Relaxed structures from a DFT study of these cases:
- MoO2Cl2 adsorbed on a full inhibitor layer of 2,2,6,6-tetramethyl-3,5-heptanedione (enol) (bound by Hthd + OH* → C11H19O2* + H2O; 1.8 per nm²) on amorphous Al2O3 with 7.2 OH per nm²
- the reaction O-H* + MoO2Cl2 → O-MoO2Cl* + HCl at a full inhibitor layer of 2,2,6,6-tetramethyl-3,5-heptanedione (enol) (bound by Hthd + OH* → C11H19O2* + H2O; 1.8 per nm²) on amorphous Al2O3 with 7.2 OH per nm²
- the reaction [C11H19O2]* + MoO2Cl2 → Cl* + [C11H19O2]MoO2Cl* at a full inhibitor layer of 2,2,6,6-tetramethyl-3,5-heptanedione (enol) (bound by Hthd + OH* → C11H19O2* + H2O; 1.8 per nm²) on amorphous Al2O3 with 7.2 OH per nm²
- MoO2Cl2 adsorbed on a full inhibitor layer of 2,2,6,6-tetramethyl-3,5-heptanedione (enol) (bound by Hthd + OH* → C11H19O2* + H2O; 1.8 per nm²), less one molecule per cell, on amorphous Al2O3 with 7.2 OH per nm²
- the reaction O-H* + MoO2Cl2 → O-MoO2Cl* + HCl at a full inhibitor layer of 2,2,6,6-tetramethyl-3,5-heptanedione (enol) (bound by Hthd + OH* → C11H19O2* + H2O; 1.8 per nm²), less one molecule per cell, on amorphous Al2O3 with 7.2 OH per nm²
- the reaction [C11H19O2]* + MoO2Cl2 → Cl* + [C11H19O2]MoO2Cl* at a full inhibitor layer of 2,2,6,6-tetramethyl-3,5-heptanedione (enol) (bound by Hthd + OH* → C11H19O2* + H2O; 1.8 per nm²), less one molecule per cell, on amorphous Al2O3 with 7.2 OH per nm²

They can include metastable forms and reference structures, such as a clean host or a free molecule. Learned potentials proposed many of the starting structures, and made any amorphous part.

A slab (Al36C11Cl2H32MoO64), relaxed in r2SCAN+rVV10 with the first 52 atoms held:
146
Lattice="10.3634 0 0 -0.0736 10.699 0 0 0 27.5" pbc="T T F"
H 0.559 4.656 6
H 9.607 0.713 6.199
H 5.632 10.403 6.731
O 0.467 5.129 6.829
O 9.748 10.666 6.761
H 9.216 6.821 7.071
O 5.081 10.394 7.52
H 5.85 3.325 7.611
H 1.074 0.032 7.696
O 8.667 6.339 7.703
O 9.895 2.857 7.856
O 7.309 9.059 7.923
O 7.394 1.112 8.008
O 5.21 2.731 8.013
O 2.407 3.369 8.13
Al 9.449 4.684 8.081
Al 1.776 5.05 8.104
O 2.843 6.349 8.106
Al 8.641 10.293 8.097
O 1.708 0.529 8.281
Al 1.059 2.227 8.485
Al 5.694 1.061 8.626
O 7.882 4.029 8.639
O 9.609 8.793 8.656
Al 8.473 2.212 8.85
Al 5.698 9.097 8.78
Al 8.071 7.672 8.858
O 3.776 9.044 9.201
Al 3.864 3.176 9.336
O 0.419 4.942 9.326
O 9.387 0.712 9.424
Al 3.141 7.388 9.432
O 4.031 1.361 9.509
O 6.329 7.542 9.528
Al 2.936 10.63 9.5
O 5.972 10.427 9.972
Al 6.879 4.149 10.114
O 0.801 2.328 10.245
O 5.134 4.168 10.174
Al 10.305 8.272 10.16
O 1.593 7.613 10.329
O 9.011 7.104 10.36
O 7.605 2.534 10.503
O 2.728 4.054 10.619
Al 0.226 0.58 10.739
O 4.096 6.629 10.674
Al 0.954 4.024 10.781
O 1.936 10.629 10.955
O 7.274 5.504 11.122
Al 5.875 6.843 11.183
O 9.971 9.604 11.252
Al 4.009 4.947 11.604
Al 5.894 10.121 11.641
Al 8.884 5.94 11.72
O 10.048 4.544 11.957
Al 8.031 1.812 12.083
Al 1.99 7.26 12.079
O 9.757 1.326 12.211
O 6.381 8.449 12.194
O 4.392 10.537 12.495
O 6.891 0.563 12.57
O 2.469 5.64 12.563
O 5.233 5.971 12.608
O 0.27 7.428 12.669
Al 2.559 10.385 12.682
O 4.525 3.56 12.758
Al 10.094 9.128 12.898
O 2.749 8.521 13.051
O 7.688 3.101 13.216
O 2.306 1.427 13.314
O 8.604 5.936 13.539
O 0.893 10.215 13.53
Al 0.415 1.196 13.705
Al 3.502 2.583 13.815
Al 6.035 3.323 13.767
Al 9.62 4.371 13.818
Al 7.071 8.49 13.877
Al 5.351 0.228 14.039
O 8.822 8.645 13.98
Al 2.262 5.341 14.305
Al 5.155 6.118 14.312
O 0.263 2.9 14.388
O 5.077 1.907 14.488
O 0.544 5.492 14.532
Al 9.971 7.03 14.452
H 1.225 3.254 14.666
O 2.595 3.711 14.784
O 6.485 7.149 14.819
O 6.623 9.987 14.78
O 9.412 0.884 14.911
O 6.057 4.693 14.874
O 3.511 6.529 14.858
Al 2.883 8.298 14.914
O 3.903 9.962 14.893
O 1.034 8.026 15.178
Al 7.61 5.642 15.285
O 8.654 4.146 15.398
Al 8.052 10.623 15.65
Al 9.125 2.489 15.775
O 8.923 6.784 15.945
H 3.942 9.984 15.866
H 2.198 1.227 16.023
H 0.938 8.173 16.128
O 7.65 1.537 16.367
H 8.635 7.626 16.355
O 3.1 8.494 16.692
O 8.523 9.407 16.803
H 0.908 0.362 16.877
C 1.892 0.819 16.991
H 7.042 1.848 17.058
H 3.569 7.79 17.141
H 3.506 3.122 17.224
H 2.589 0.027 17.264
O 10.106 2.462 17.257
Cl 6.49 5.87 17.602
H 8.589 9.628 17.733
C 0.789 2.906 17.839
H 0.026 7.542 17.882
C 1.907 1.902 18.067
C 3.294 2.543 18.126
H 4.044 1.754 18.201
H 1.62 6.887 18.282
O 6.435 2.847 18.402
C 0.869 4.186 18.402
O 8.948 4.652 18.431
C 0.689 7.267 18.703
H 1.836 4.496 18.765
C 10.145 4.974 18.762
H 3.428 3.183 18.999
Mo 7.151 4.163 19.206
H 8.372 7.05 19.274
H 0.922 8.163 19.282
H 0.596 0.773 19.406
C 1.58 1.248 19.428
H 2.333 0.486 19.64
C 0.002 6.229 19.605
C 9.039 6.798 20.1
H 1.589 1.984 20.234
O 6.03 4.763 20.309
H 1.912 5.647 20.52
H 9.228 7.71 20.669
Cl 8.477 3.048 20.761
C 0.898 5.916 20.814
H 8.527 6.109 20.779
H 0.482 5.103 21.411
H 0.964 6.805 21.444
